Relaxed point defects in SrY2O4 (Pnma)

Each is one defect in a periodic cell, named by the atoms that it adds and removes. Nearby atoms may have rearranged, and its site needn't be the most stable one. Unless it was free, the lattice is the bulk crystal's, which may come from another functional.

One O vacancy (O47Sr12Y24), relaxed in r2SCAN:
83
Lattice="10.0724 0 0 0 10.2278 0 10.0724 10.2278 11.9203" pbc="T T T"
O 1.262 2.561 0.238
O 1.262 5.966 0.237
O 1.262 9.372 0.238
O 4.29 2.561 0.925
O 4.291 5.966 0.91
O 4.29 9.371 0.925
Y 9.302 2.553 1.333
Y 5.826 4.264 1.322
Y 9.294 5.966 1.319
Y 5.826 7.668 1.322
Y 9.302 9.379 1.333
Y 5.814 11.08 1.343
Sr 2.493 4.266 1.771
Sr 2.493 7.666 1.771
Sr 2.482 11.08 1.782
O 7.168 2.555 2.094
O 7.171 5.966 2.08
O 7.168 9.377 2.094
O 9.913 4.266 2.585
O 9.913 7.667 2.585
O 9.947 11.08 2.588
O 4.914 4.284 3.371
O 4.914 7.648 3.371
O 4.886 11.08 3.39
O 12.214 9.347 3.828
O 12.214 12.813 3.828
O 12.205 5.966 3.861
Sr 7.535 4.265 4.175
Sr 7.535 7.668 4.175
Sr 7.547 11.08 4.188
Y 10.853 4.262 4.621
Y 4.259 5.966 4.644
Y 10.853 7.671 4.621
Y 4.264 9.338 4.587
Y 4.264 12.822 4.587
Y 10.899 11.08 4.655
O 9.32 5.966 5.038
O 9.333 9.377 5.044
O 9.333 12.783 5.044
O 6.305 5.966 5.724
O 6.289 9.387 5.722
O 6.289 12.773 5.722
O 13.834 7.661 6.18
O 13.834 14.499 6.18
O 10.822 7.666 6.886
O 10.8 11.08 6.914
O 10.822 14.494 6.886
Y 15.87 7.676 7.271
Y 9.292 9.372 7.296
Y 15.921 11.08 7.304
Y 9.292 12.788 7.296
Y 15.87 14.484 7.271
Y 9.287 16.194 7.293
Sr 12.614 16.194 7.734
Sr 12.578 9.345 7.782
Sr 12.578 12.816 7.782
O 7.93 7.672 8.044
O 7.93 14.488 8.044
O 7.944 11.08 8.06
O 15.248 9.383 8.533
O 15.248 12.778 8.533
O 15.236 16.194 8.523
O 10.214 9.372 9.349
O 10.214 12.788 9.349
O 10.205 16.194 9.348
O 12.975 14.489 9.843
O 12.975 17.899 9.843
O 12.972 11.08 9.854
Sr 17.66 9.372 10.148
Sr 17.66 12.788 10.148
Sr 17.654 16.194 10.129
Y 14.336 9.378 10.587
Y 10.842 11.08 10.61
Y 14.336 12.782 10.587
Y 10.842 14.492 10.609
Y 14.333 16.194 10.577
Y 10.842 17.896 10.609
O 15.866 11.08 11.002
O 15.867 14.489 10.987
O 15.867 17.899 10.987
O 18.877 11.08 11.695
O 18.873 14.487 11.69
O 18.873 17.901 11.69
